Relaxed structures from a DFT study of the C11b MoSi2(110) / 7.1 S atoms per nm² / C11b MoSi2(110) junction

They can include metastable forms and reference structures, such as a clean host or a free molecule. Learned potentials proposed many of the starting structures, and made any amorphous part.

The stack (Mo41S5Si82), relaxed in r2SCAN under constraints:
128
Lattice="9.0347 0 0 4.4961 7.8366 0 0 0 37" pbc="T T F"
Si 1.114 0.645 6.5
Si 5.632 0.645 6.5
Mo 3.383 1.959 6.5
Mo 7.9 1.959 6.5
Si 5.651 3.273 6.5
Si 10.168 3.273 6.5
Si 3.362 4.564 6.5
Si 7.88 4.564 6.5
Mo 5.631 5.877 6.5
Mo 10.148 5.877 6.5
Si 7.899 7.191 6.5
Si 12.417 7.191 6.5
Mo 0 0 8.764
Mo 4.517 0 8.764
Si 2.268 1.314 8.764
Si 6.786 1.314 8.764
Si 4.497 2.604 8.764
Si 9.014 2.604 8.764
Mo 2.248 3.918 8.764
Mo 6.765 3.918 8.764
Si 4.516 5.232 8.764
Si 9.034 5.232 8.764
Si 6.745 6.523 8.764
Si 11.262 6.523 8.764
Si 1.114 0.646 11.036
Si 5.631 0.647 11.029
Mo 3.378 1.968 11.024
Mo 7.9 1.958 11.024
Si 5.652 3.274 11.026
Si 10.166 3.269 11.022
Si 3.366 4.565 11.017
Si 7.879 4.56 11.03
Mo 5.632 5.88 11.03
Mo 10.153 5.869 11.024
Si 7.896 7.193 11.012
Si 12.419 7.193 11.025
Mo 0.004 0.005 13.315
Mo 4.511 0.011 13.252
Si 2.273 1.299 13.3
Si 6.789 1.321 13.291
Si 4.499 2.612 13.291
Si 9.003 2.585 13.304
Mo 2.251 3.911 13.304
Mo 6.771 3.909 13.302
Si 4.523 5.247 13.282
Si 9.034 5.241 13.276
Si 6.763 6.517 13.301
Si 11.267 6.544 13.28
Si 5.628 0.661 15.414
Si 1.174 0.624 15.546
Mo 3.42 1.917 15.52
Si 10.091 3.337 15.452
Si 3.418 4.572 15.485
Si 7.895 4.628 15.521
Mo 5.628 5.895 15.516
Mo 10.146 5.903 15.459
Mo 7.871 1.952 15.626
Si 5.615 3.227 15.593
Si 12.405 7.117 15.607
Si 7.882 7.172 15.659
Si 11.058 4.427 17.425
S 7.377 0.329 17.552
Mo 10.189 2.1 17.625
S 8.023 3.384 17.568
S 5.287 4.515 17.603
S 8.93 6.546 17.621
Si 5.635 7.304 17.679
S 3.597 1.69 17.93
Si 4.233 5.398 19.597
Mo 8.784 0.138 19.677
Si 4.314 2.84 19.736
Mo 6.613 3.984 19.678
Si 8.844 5.352 19.665
Si 6.658 6.61 19.67
Mo 4.349 0.113 19.756
Si 2.047 1.33 19.849
Si 6.524 1.417 19.755
Si 8.865 2.749 19.804
Mo 11.051 4.118 19.839
Si 11.07 6.641 19.85
Si 7.682 4.693 21.947
Mo 5.441 6.01 21.919
Si 0.903 0.769 22
Si 5.441 0.759 21.982
Mo 3.195 2.088 21.971
Mo 7.701 2.077 22.001
Si 5.48 3.394 21.969
Si 9.96 3.406 22.018
Si 3.186 4.697 21.987
Mo 9.947 5.994 22.027
Si 7.717 7.315 21.957
Si 12.223 7.317 21.985
Mo 8.846 0.118 24.246
Si 2.079 1.438 24.248
Si 4.308 2.733 24.249
Mo 6.57 4.049 24.238
Si 4.328 5.357 24.24
Si 6.552 6.646 24.228
Si 11.069 6.646 24.244
Mo 4.319 0.131 24.251
Si 6.59 1.437 24.251
Si 8.819 2.73 24.253
Mo 11.098 4.038 24.255
Si 8.836 5.355 24.253
Si 0.923 0.769 26.508
Si 5.441 0.769 26.508
Mo 3.192 2.083 26.508
Mo 7.709 2.083 26.508
Si 5.46 3.397 26.508
Si 9.977 3.397 26.508
Si 3.171 4.687 26.508
Si 7.689 4.687 26.508
Mo 5.44 6.001 26.508
Mo 9.957 6.001 26.508
Si 7.708 7.315 26.508
Si 12.225 7.315 26.508
Mo 4.326 0.124 28.772
Mo 8.844 0.124 28.772
Si 2.077 1.438 28.772
Si 6.595 1.438 28.772
Si 4.306 2.728 28.772
Si 8.823 2.728 28.772
Mo 6.574 4.042 28.772
Mo 11.092 4.042 28.772
Si 4.325 5.356 28.772
Si 8.843 5.356 28.772
Si 6.554 6.647 28.772
Si 11.071 6.647 28.772

The stack (Mo40S5Si80), relaxed in r2SCAN under constraints:
125
Lattice="9.0347 0 0 4.4961 7.8366 0 0 0 37" pbc="T T F"
Si 1.114 0.645 6.5
Si 5.632 0.645 6.5
Mo 3.383 1.959 6.5
Mo 7.9 1.959 6.5
Si 5.651 3.273 6.5
Si 10.168 3.273 6.5
Si 3.362 4.564 6.5
Si 7.88 4.564 6.5
Mo 5.631 5.877 6.5
Mo 10.148 5.877 6.5
Si 7.899 7.191 6.5
Si 12.417 7.191 6.5
Mo 0 0 8.764
Mo 4.517 0 8.764
Si 2.268 1.314 8.764
Si 6.786 1.314 8.764
Si 4.497 2.604 8.764
Si 9.014 2.604 8.764
Mo 2.248 3.918 8.764
Mo 6.765 3.918 8.764
Si 4.516 5.232 8.764
Si 9.034 5.232 8.764
Si 6.745 6.523 8.764
Si 11.262 6.523 8.764
Si 1.118 0.648 11.043
Mo 3.377 1.962 10.998
Mo 7.907 1.955 11.003
Si 5.655 3.272 11.047
Si 10.155 3.267 11.041
Si 3.365 4.564 11.022
Si 7.894 4.572 11.03
Mo 5.633 5.887 11.015
Mo 10.146 5.87 11.012
Si 7.89 7.183 11.033
Si 12.416 7.191 11.032
Si 5.633 0.646 11.052
Mo 4.549 0.025 13.233
Mo 6.75 3.905 13.22
Si 2.304 1.284 13.28
Si 6.787 1.31 13.296
Si 4.5 2.614 13.279
Si 8.992 2.622 13.343
Mo 11.275 3.907 13.253
Si 4.52 5.227 13.291
Si 11.244 6.504 13.261
Mo 4.504 7.832 13.288
Si 8.987 5.24 13.393
Si 6.793 6.505 13.356
Si 5.775 3.225 15.396
Si 3.328 4.626 15.425
Si 12.29 7.14 15.448
Si 1.315 0.685 15.488
Si 5.586 0.661 15.493
Mo 7.928 1.833 15.535
Mo 3.392 2.072 15.535
Si 10.092 3.292 15.485
Mo 5.543 5.861 15.515
Mo 10.133 5.866 15.543
S 7.809 6 16.459
Si 3.863 0.143 17.165
S 4.644 7.647 17.22
Si 5.489 4.446 17.608
S 3.631 3.155 17.738
S 7.78 2.546 17.895
S 10.387 5.799 18.098
Si 6.887 1.237 19.581
Si 9.26 2.505 19.594
Si 4.669 2.46 19.67
Mo 6.786 3.921 19.747
Si 6.873 6.465 19.693
Mo 9.125 7.754 19.688
Si 2.387 1.2 19.776
Mo 2.342 3.882 19.762
Si 9.041 5.075 19.804
Si 4.595 5.229 19.84
Si 11.513 6.571 19.811
Mo 4.662 7.746 19.791
Si 5.743 0.618 21.936
Mo 8.013 1.919 21.923
Si 5.75 3.237 21.942
Si 10.279 3.213 21.95
Mo 10.25 5.842 21.925
Si 8.007 7.146 21.935
Si 1.238 0.604 21.972
Mo 3.503 1.901 21.971
Si 3.46 4.498 21.959
Si 7.965 4.514 21.997
Mo 5.739 5.843 22.002
Si 12.543 7.165 22.009
Si 2.385 1.271 24.226
Si 6.898 1.275 24.212
Si 4.61 2.559 24.23
Si 9.123 2.56 24.218
Mo 2.353 3.879 24.225
Mo 6.876 3.871 24.231
Si 4.624 5.187 24.229
Si 9.143 5.189 24.23
Si 6.863 6.486 24.238
Si 11.37 6.48 24.232
Mo 4.606 7.8 24.235
Mo 9.133 7.79 24.224
Si 1.225 0.603 26.489
Si 5.743 0.603 26.489
Mo 3.494 1.917 26.489
Mo 8.011 1.917 26.489
Si 5.762 3.231 26.489
Si 10.279 3.231 26.489
Si 3.473 4.521 26.489
Si 7.991 4.521 26.489
Mo 5.742 5.835 26.489
Mo 10.259 5.835 26.489
Si 8.01 7.149 26.489
Si 12.528 7.149 26.489
Si 2.379 1.271 28.753
Si 6.897 1.271 28.753
Si 4.608 2.562 28.753
Si 9.125 2.562 28.753
Mo 2.359 3.876 28.753
Mo 6.876 3.876 28.753
Si 4.627 5.19 28.753
Si 9.145 5.19 28.753
Si 6.856 6.48 28.753
Si 11.373 6.48 28.753
Mo 4.607 7.794 28.753
Mo 9.124 7.794 28.753

The stack (Mo40S5Si80), relaxed in r2SCAN under constraints:
125
Lattice="9.0347 0 0 4.4961 7.8366 0 0 0 37" pbc="T T F"
Si 1.114 0.645 6.5
Si 5.632 0.645 6.5
Mo 3.383 1.959 6.5
Mo 7.9 1.959 6.5
Si 5.651 3.273 6.5
Si 10.168 3.273 6.5
Si 3.362 4.564 6.5
Si 7.88 4.564 6.5
Mo 5.631 5.877 6.5
Mo 10.148 5.877 6.5
Si 7.899 7.191 6.5
Si 12.417 7.191 6.5
Mo 0 0 8.764
Mo 4.517 0 8.764
Si 2.268 1.314 8.764
Si 6.786 1.314 8.764
Si 4.497 2.604 8.764
Si 9.014 2.604 8.764
Mo 2.248 3.918 8.764
Mo 6.765 3.918 8.764
Si 4.516 5.232 8.764
Si 9.034 5.232 8.764
Si 6.745 6.523 8.764
Si 11.262 6.523 8.764
Si 5.634 0.643 11.037
Si 1.119 0.655 11.044
Mo 3.387 1.956 11.011
Mo 7.906 1.956 11.023
Si 5.653 3.273 11.019
Si 10.157 3.266 11.031
Si 3.362 4.565 11.046
Si 7.885 4.561 11.049
Mo 5.635 5.886 11.009
Mo 10.143 5.876 11.007
Si 7.898 7.189 11.02
Si 12.412 7.19 11.023
Mo 2.28 3.944 13.228
Si 6.788 1.315 13.291
Si 2.283 1.363 13.309
Si 4.511 2.602 13.296
Mo 6.763 3.915 13.274
Si 4.534 5.242 13.258
Si 9.055 5.202 13.321
Si 6.762 6.537 13.293
Si 11.247 6.514 13.292
Mo 9.018 7.82 13.257
Mo 13.524 7.833 13.301
Si 9.042 2.62 13.413
Si 5.643 0.641 15.439
Si 1.187 0.709 15.423
Si 3.411 4.538 15.411
Mo 3.417 1.955 15.506
Si 7.939 4.509 15.461
Mo 5.626 5.892 15.489
Si 12.358 7.129 15.51
Mo 7.864 1.908 15.566
Si 5.641 3.239 15.624
Mo 10.127 5.871 15.572
Si 7.88 7.137 15.612
S 2.225 3.682 17.026
Si 4.755 7.582 17.344
S 3.433 0.632 17.611
S 5.627 4.554 17.61
S 7.834 2.419 17.949
S 10.097 6.286 17.982
Si 6.936 1.149 19.622
Si 2.398 1.213 19.558
Si 9.283 2.448 19.649
Si 4.637 5.13 19.575
Si 9.163 5.061 19.637
Mo 2.443 3.759 19.73
Mo 6.915 3.893 19.676
Si 11.542 6.399 19.673
Mo 9.181 7.8 19.69
Si 4.678 2.531 19.765
Si 6.932 6.449 19.777
Mo 4.696 7.671 19.785
Si 1.31 0.559 21.939
Si 5.796 0.574 21.914
Mo 8.072 1.867 21.897
Si 5.835 3.202 21.898
Si 10.346 3.182 21.918
Si 3.539 4.466 21.907
Si 8.038 4.485 21.915
Mo 10.313 5.783 21.896
Si 8.085 7.121 21.905
Mo 3.555 1.881 21.965
Mo 5.798 5.796 21.968
Si 12.58 7.093 21.957
Si 2.44 1.227 24.195
Si 6.957 1.226 24.18
Si 4.673 2.521 24.173
Si 9.188 2.517 24.178
Mo 2.414 3.838 24.198
Mo 6.945 3.824 24.197
Si 4.685 5.142 24.193
Si 9.204 5.143 24.178
Si 6.921 6.437 24.176
Si 11.432 6.432 24.184
Mo 9.193 7.743 24.197
Mo 4.663 7.756 24.201
Si 1.286 0.558 26.451
Si 5.803 0.558 26.451
Mo 3.554 1.872 26.451
Mo 8.072 1.872 26.451
Si 5.823 3.186 26.451
Si 10.34 3.186 26.451
Si 3.534 4.477 26.451
Si 8.051 4.477 26.451
Mo 5.802 5.79 26.451
Mo 10.32 5.79 26.451
Si 8.071 7.104 26.451
Si 12.588 7.104 26.451
Si 2.44 1.227 28.715
Si 6.958 1.227 28.715
Si 4.669 2.518 28.715
Si 9.186 2.518 28.715
Mo 2.42 3.831 28.715
Mo 6.937 3.831 28.715
Si 4.688 5.145 28.715
Si 9.206 5.145 28.715
Si 6.917 6.436 28.715
Si 11.434 6.436 28.715
Mo 4.668 7.75 28.715
Mo 9.185 7.75 28.715

The stack (Mo41S5Si82), relaxed in r2SCAN under constraints:
128
Lattice="9.0347 0 0 4.4961 7.8366 0 0 0 37" pbc="T T F"
Si 1.114 0.645 6.5
Si 5.632 0.645 6.5
Mo 3.383 1.959 6.5
Mo 7.9 1.959 6.5
Si 5.651 3.273 6.5
Si 10.168 3.273 6.5
Si 3.362 4.564 6.5
Si 7.88 4.564 6.5
Mo 5.631 5.877 6.5
Mo 10.148 5.877 6.5
Si 7.899 7.191 6.5
Si 12.417 7.191 6.5
Mo 0 0 8.764
Mo 4.517 0 8.764
Si 2.268 1.314 8.764
Si 6.786 1.314 8.764
Si 4.497 2.604 8.764
Si 9.014 2.604 8.764
Mo 2.248 3.918 8.764
Mo 6.765 3.918 8.764
Si 4.516 5.232 8.764
Si 9.034 5.232 8.764
Si 6.745 6.523 8.764
Si 11.262 6.523 8.764
Si 1.116 0.645 11.022
Si 5.631 0.644 11.038
Mo 3.383 1.954 11.034
Mo 7.895 1.964 11.032
Si 5.652 3.271 11.02
Si 10.165 3.269 11.017
Si 3.364 4.565 11.026
Si 7.879 4.565 11.013
Mo 5.636 5.873 11.029
Mo 10.149 5.884 11.028
Si 7.895 7.191 11.035
Si 12.416 7.193 11.019
Si 9.054 5.247 13.231
Mo 4.508 0.005 13.338
Si 2.259 1.308 13.31
Si 6.789 1.306 13.319
Si 4.469 2.586 13.254
Si 9.039 2.607 13.301
Mo 2.249 3.91 13.281
Mo 6.77 3.925 13.306
Si 4.507 5.236 13.287
Si 6.746 6.526 13.341
Si 11.267 6.527 13.308
Mo 4.502 7.836 13.26
Si 5.566 3.222 15.401
Si 8.072 4.603 15.411
Si 1.086 0.699 15.48
Mo 7.866 1.936 15.493
Si 3.368 4.563 15.499
Mo 5.63 5.849 15.536
Mo 10.208 5.902 15.528
Si 12.458 7.206 15.482
Si 5.664 0.663 15.602
Mo 3.348 1.94 15.655
Si 10.191 3.304 15.67
Si 7.901 7.138 15.698
S 6.892 3.977 17.085
Mo 4.632 0.102 17.895
Si 7.108 0.829 17.88
Si 2.153 0.88 17.912
S 4.292 2.474 17.944
S 10.924 6.37 17.867
S 5.48 6.76 17.909
S 9.529 2.615 18.148
Mo 3.411 1.853 20.141
Mo 8.011 1.883 20.143
Si 5.767 3.258 20.124
Si 10.27 3.321 20.083
Si 7.946 7.046 20.058
Si 5.72 0.663 20.179
Si 7.937 4.505 20.198
Mo 10.247 5.863 20.196
Si 12.507 7.14 20.232
Si 1.206 0.588 20.345
Si 3.458 4.496 20.285
Mo 5.678 5.816 20.277
Si 6.847 1.255 22.435
Si 4.558 2.545 22.407
Si 9.092 2.553 22.419
Si 9.089 5.17 22.432
Si 6.814 6.459 22.425
Si 11.312 6.467 22.424
Mo 9.07 7.781 22.418
Si 2.335 1.256 22.472
Mo 6.835 3.842 22.452
Mo 2.313 3.856 22.475
Si 4.573 5.164 22.469
Mo 4.547 7.787 22.48
Si 1.174 0.585 24.718
Si 5.689 0.585 24.694
Mo 3.443 1.894 24.713
Mo 7.957 1.899 24.714
Si 5.708 3.207 24.708
Si 10.22 3.212 24.718
Si 3.42 4.502 24.707
Si 7.94 4.503 24.703
Mo 5.69 5.815 24.718
Mo 10.202 5.821 24.711
Si 7.956 7.128 24.705
Si 12.468 7.129 24.722
Si 2.326 1.253 26.973
Si 6.843 1.253 26.973
Si 4.555 2.544 26.973
Si 9.072 2.544 26.973
Mo 2.306 3.857 26.973
Mo 6.823 3.857 26.973
Si 4.574 5.171 26.973
Si 9.091 5.171 26.973
Si 6.803 6.462 26.973
Si 11.32 6.462 26.973
Mo 4.554 7.776 26.973
Mo 9.071 7.776 26.973
Si 1.172 0.585 29.237
Si 5.689 0.585 29.237
Mo 3.44 1.898 29.237
Mo 7.958 1.898 29.237
Si 5.709 3.212 29.237
Si 10.226 3.212 29.237
Si 3.42 4.503 29.237
Si 7.937 4.503 29.237
Mo 5.688 5.817 29.237
Mo 10.206 5.817 29.237
Si 7.957 7.13 29.237
Si 12.474 7.13 29.237

The stack (Mo41S5Si82), relaxed in r2SCAN under constraints:
128
Lattice="9.0347 0 0 4.4961 7.8366 0 0 0 37" pbc="T T F"
Si 1.114 0.645 6.5
Si 5.632 0.645 6.5
Mo 3.383 1.959 6.5
Mo 7.9 1.959 6.5
Si 5.651 3.273 6.5
Si 10.168 3.273 6.5
Si 3.362 4.564 6.5
Si 7.88 4.564 6.5
Mo 5.631 5.877 6.5
Mo 10.148 5.877 6.5
Si 7.899 7.191 6.5
Si 12.417 7.191 6.5
Mo 0 0 8.764
Mo 4.517 0 8.764
Si 2.268 1.314 8.764
Si 6.786 1.314 8.764
Si 4.497 2.604 8.764
Si 9.014 2.604 8.764
Mo 2.248 3.918 8.764
Mo 6.765 3.918 8.764
Si 4.516 5.232 8.764
Si 9.034 5.232 8.764
Si 6.745 6.523 8.764
Si 11.262 6.523 8.764
Si 1.112 0.645 11.02
Si 5.633 0.644 11.014
Mo 3.38 1.962 11.028
Mo 7.901 1.958 11.029
Si 5.652 3.277 11.015
Si 10.168 3.274 11.017
Si 3.362 4.567 11.034
Si 7.882 4.565 11.024
Mo 5.629 5.88 11.026
Mo 10.152 5.874 11.032
Si 7.901 7.191 11.03
Si 12.415 7.19 11.033
Si 2.263 1.306 13.276
Si 6.783 1.313 13.285
Si 4.509 2.595 13.265
Si 9.01 2.617 13.291
Mo 2.248 3.914 13.322
Mo 6.76 3.931 13.276
Si 4.53 5.249 13.316
Si 9.037 5.232 13.294
Si 6.733 6.522 13.29
Si 11.268 6.521 13.322
Mo 4.495 7.833 13.297
Mo 9.017 7.831 13.288
Si 7.907 7.12 15.45
Mo 3.402 1.886 15.486
Mo 7.884 2.016 15.467
Si 5.668 3.21 15.523
Si 3.403 4.511 15.463
Si 7.9 4.582 15.497
Si 1.074 0.725 15.55
Si 5.671 0.707 15.596
Si 10.135 3.192 15.609
Mo 5.649 5.848 15.623
Mo 10.137 5.893 15.57
Si 12.364 7.298 15.557
S 5.498 4.381 17.613
Si 10.308 4.395 17.605
Mo 3.354 5.809 17.594
S 10.374 7.328 17.574
S 5.642 7.561 17.594
Si 3.447 3.197 17.667
Si 3.195 0.781 17.752
S 7.883 2.077 18.08
S 7.787 5.827 18.682
Mo 8.948 0.033 19.757
Si 4.561 2.48 19.778
Mo 6.769 3.841 19.816
Mo 2.252 3.915 19.845
Mo 9.057 7.764 19.765
Si 6.702 1.238 19.896
Si 2.196 1.28 19.864
Si 9.109 2.569 19.91
Si 4.584 5.258 19.934
Si 11.293 6.535 19.868
Si 9.126 5.02 20.037
Si 1.105 0.556 22.01
Mo 3.37 1.933 22.031
Si 5.636 3.238 22.038
Si 7.867 7.151 21.969
Si 5.598 0.605 22.09
Mo 7.887 1.924 22.054
Si 10.169 3.231 22.143
Si 3.377 4.536 22.091
Si 7.822 4.563 22.083
Mo 5.601 5.839 22.126
Mo 10.157 5.836 22.093
Si 12.416 7.154 22.071
Si 2.257 1.274 24.319
Si 6.774 1.279 24.336
Si 4.487 2.571 24.341
Si 8.999 2.565 24.345
Mo 2.238 3.878 24.341
Mo 6.759 3.877 24.333
Si 4.515 5.202 24.32
Si 9.021 5.201 24.34
Si 6.741 6.498 24.34
Mo 4.484 7.813 24.336
Mo 8.998 7.805 24.32
Si 11.26 6.492 24.357
Si 1.105 0.613 26.597
Si 5.622 0.613 26.597
Mo 3.374 1.926 26.597
Mo 7.891 1.926 26.597
Si 5.642 3.24 26.597
Si 10.159 3.24 26.597
Si 3.353 4.531 26.597
Si 7.87 4.531 26.597
Mo 5.622 5.845 26.597
Mo 10.139 5.845 26.597
Si 7.89 7.158 26.597
Si 12.407 7.158 26.597
Si 2.259 1.281 28.861
Si 6.777 1.281 28.861
Si 4.488 2.572 28.861
Si 9.005 2.572 28.861
Mo 2.239 3.886 28.861
Mo 6.756 3.886 28.861
Si 4.507 5.199 28.861
Si 9.025 5.199 28.861
Si 6.736 6.49 28.861
Si 11.253 6.49 28.861
Mo 4.487 7.804 28.861
Mo 9.004 7.804 28.861

The stack (Mo42S5Si84), relaxed in r2SCAN under constraints:
131
Lattice="9.0347 0 0 4.4961 7.8366 0 0 0 37" pbc="T T F"
Si 1.114 0.645 6.5
Si 5.632 0.645 6.5
Mo 3.383 1.959 6.5
Mo 7.9 1.959 6.5
Si 5.651 3.273 6.5
Si 10.168 3.273 6.5
Si 3.362 4.564 6.5
Si 7.88 4.564 6.5
Mo 5.631 5.877 6.5
Mo 10.148 5.877 6.5
Si 7.899 7.191 6.5
Si 12.417 7.191 6.5
Mo 0 0 8.764
Mo 4.517 0 8.764
Si 2.268 1.314 8.764
Si 6.786 1.314 8.764
Si 4.497 2.604 8.764
Si 9.014 2.604 8.764
Mo 2.248 3.918 8.764
Mo 6.765 3.918 8.764
Si 4.516 5.232 8.764
Si 9.034 5.232 8.764
Si 6.745 6.523 8.764
Si 11.262 6.523 8.764
Si 1.115 0.647 11.016
Si 5.633 0.649 11.02
Mo 3.386 1.962 11.016
Mo 7.897 1.965 11.027
Si 5.651 3.272 11.038
Si 10.168 3.274 11.032
Si 3.364 4.563 11.032
Si 7.878 4.563 11.045
Mo 5.631 5.869 11.026
Mo 10.147 5.876 11.017
Si 7.9 7.189 11.027
Si 12.408 7.186 11.018
Mo 4.497 7.822 13.25
Mo 4.518 0.011 13.262
Si 2.256 1.314 13.264
Si 6.788 1.314 13.293
Si 4.516 2.615 13.321
Si 9.017 2.614 13.303
Mo 2.252 3.916 13.287
Mo 6.764 3.935 13.343
Si 4.51 5.224 13.301
Si 9.038 5.232 13.306
Si 6.728 6.513 13.285
Si 11.266 6.522 13.314
Si 1.088 0.659 15.448
Mo 3.336 1.936 15.448
Si 7.865 7.196 15.397
Si 5.628 0.728 15.543
Mo 7.905 1.935 15.505
Si 10.167 3.279 15.529
Mo 10.179 5.895 15.504
Si 12.468 7.185 15.525
Si 3.413 4.548 15.595
Si 7.961 4.549 15.612
Mo 5.64 5.913 15.641
Si 5.602 3.231 15.783
S 9.905 7.364 17.57
Si 11.191 5.01 17.737
Mo 6.875 3.889 17.795
S 8.041 1.696 17.904
S 3.082 1.816 17.909
S 6.51 6.272 17.885
Si 4.721 3.134 18.617
S 9.516 4.125 18.749
Mo 4.394 5.561 18.66
Si 11.93 7.607 18.713
Si 8.008 7.702 18.823
Si 3.203 4.839 20.825
Si 5.511 6.194 20.912
Si 7.785 2.206 21.042
Mo 5.544 3.502 20.955
Si 7.764 4.873 21.03
Si 5.558 0.941 21.064
Si 1.054 0.958 21.05
Si 3.212 2.231 21.055
Mo 10.019 3.542 21.128
Si 10.018 6.163 21.137
Mo 12.254 7.459 21.107
Mo 7.823 7.468 21.179
Si 4.422 2.887 23.245
Si 4.419 0.276 23.33
Si 8.925 0.27 23.283
Mo 2.151 1.571 23.341
Mo 6.669 1.587 23.341
Si 8.927 2.889 23.294
Si 6.644 4.174 23.265
Si 11.171 4.179 23.269
Mo 4.401 5.474 23.253
Mo 8.908 5.49 23.345
Si 6.647 6.791 23.308
Si 11.183 6.803 23.3
Si 3.281 4.843 25.539
Si 5.506 6.134 25.542
Si 1.029 0.926 25.562
Si 5.551 0.931 25.567
Si 3.27 2.226 25.555
Si 7.787 2.223 25.56
Mo 5.528 3.539 25.574
Mo 10.052 3.533 25.586
Si 7.792 4.843 25.562
Si 10.03 6.136 25.563
Mo 12.299 7.444 25.578
Mo 7.776 7.452 25.59
Si 4.397 0.26 27.828
Si 8.914 0.26 27.828
Mo 2.148 1.573 27.828
Mo 6.665 1.573 27.828
Si 4.416 2.887 27.828
Si 8.934 2.887 27.828
Si 6.645 4.178 27.828
Si 11.162 4.178 27.828
Mo 4.396 5.492 27.828
Mo 8.913 5.492 27.828
Si 6.664 6.805 27.828
Si 11.182 6.805 27.828
Si 1.034 0.928 30.092
Si 5.551 0.928 30.092
Si 3.262 2.219 30.092
Si 7.78 2.219 30.092
Mo 5.531 3.533 30.092
Mo 10.048 3.533 30.092
Si 3.282 4.846 30.092
Si 7.799 4.846 30.092
Si 5.51 6.137 30.092
Si 10.028 6.137 30.092
Mo 7.779 7.451 30.092
Mo 12.296 7.451 30.092

The stack (Mo39S5Si78), relaxed in r2SCAN under constraints:
122
Lattice="9.0347 0 0 4.4961 7.8366 0 0 0 37" pbc="T T F"
Si 1.114 0.645 6.5
Si 5.632 0.645 6.5
Mo 3.383 1.959 6.5
Mo 7.9 1.959 6.5
Si 5.651 3.273 6.5
Si 10.168 3.273 6.5
Si 3.362 4.564 6.5
Si 7.88 4.564 6.5
Mo 5.631 5.877 6.5
Mo 10.148 5.877 6.5
Si 7.899 7.191 6.5
Si 12.417 7.191 6.5
Mo 0 0 8.764
Mo 4.517 0 8.764
Si 2.268 1.314 8.764
Si 6.786 1.314 8.764
Si 4.497 2.604 8.764
Si 9.014 2.604 8.764
Mo 2.248 3.918 8.764
Mo 6.765 3.918 8.764
Si 4.516 5.232 8.764
Si 9.034 5.232 8.764
Si 6.745 6.523 8.764
Si 11.262 6.523 8.764
Si 1.123 0.65 11.026
Si 5.632 0.644 11.031
Mo 3.39 1.951 11.023
Mo 7.9 1.96 11.019
Si 5.646 3.269 11.027
Si 10.167 3.273 11.026
Si 3.362 4.563 11.032
Si 7.887 4.565 11.031
Mo 5.635 5.875 11.018
Mo 10.143 5.884 11.019
Si 7.904 7.19 11.031
Si 12.412 7.187 11.019
Si 2.284 1.33 13.319
Si 6.792 1.321 13.27
Si 4.499 2.616 13.327
Si 9.026 2.602 13.298
Mo 6.765 3.917 13.285
Mo 11.278 3.925 13.255
Si 4.512 5.226 13.281
Si 9.039 5.218 13.324
Si 6.742 6.527 13.271
Si 11.266 6.512 13.305
Mo 4.499 7.836 13.259
Mo 9.02 7.833 13.327
Si 1.1 0.642 15.466
Si 5.752 0.631 15.522
Mo 7.905 1.924 15.505
Mo 3.367 2.007 15.535
Si 3.384 4.574 15.481
Mo 10.194 5.813 15.502
Mo 5.631 5.897 15.487
Si 7.875 7.064 15.545
Si 12.441 7.166 15.506
Si 5.664 3.287 15.57
Si 10.113 3.283 15.612
Si 7.849 4.515 15.555
S 4.294 0.455 17.196
S 2.118 2.725 17.572
S 8.105 1.817 18.033
S 5.527 6.108 17.983
S 10.045 5.682 18.143
Mo 4.484 0.144 19.592
Si 2.224 1.434 19.588
Mo 11.315 4.086 19.58
Mo 9.009 0.088 19.657
Si 6.773 1.481 19.67
Si 4.477 2.7 19.68
Si 4.413 5.334 19.724
Si 6.793 6.747 19.68
Si 11.263 6.705 19.707
Si 5.726 3.424 21.65
Si 10.105 3.435 21.685
Si 1.085 0.838 21.792
Si 7.898 4.667 21.84
Mo 5.656 5.983 21.834
Si 7.936 7.272 21.842
Si 5.626 0.778 21.878
Mo 3.39 2.073 21.857
Mo 7.869 2.079 21.912
Si 3.34 4.662 21.893
Mo 10.171 6.034 21.902
Si 12.427 7.324 21.858
Mo 4.513 0.129 24.131
Mo 9.051 0.12 24.111
Si 2.268 1.441 24.086
Si 6.789 1.452 24.084
Si 4.514 2.735 24.06
Si 9.034 2.742 24.081
Mo 11.285 4.04 24.119
Mo 6.769 4.057 24.124
Si 4.524 5.347 24.103
Si 9.028 5.346 24.097
Si 6.755 6.653 24.095
Si 11.264 6.65 24.082
Si 1.12 0.77 26.361
Si 5.637 0.77 26.361
Mo 3.388 2.083 26.361
Mo 7.905 2.083 26.361
Si 5.656 3.397 26.361
Si 10.174 3.397 26.361
Si 3.368 4.688 26.361
Si 7.885 4.688 26.361
Mo 5.636 6.002 26.361
Mo 10.153 6.002 26.361
Si 7.904 7.316 26.361
Si 12.422 7.316 26.361
Mo 4.523 0.124 28.625
Mo 9.04 0.124 28.625
Si 2.274 1.438 28.625
Si 6.791 1.438 28.625
Si 4.502 2.729 28.625
Si 9.02 2.729 28.625
Mo 6.771 4.043 28.625
Mo 11.288 4.043 28.625
Si 4.522 5.356 28.625
Si 9.039 5.356 28.625
Si 6.75 6.647 28.625
Si 11.268 6.647 28.625
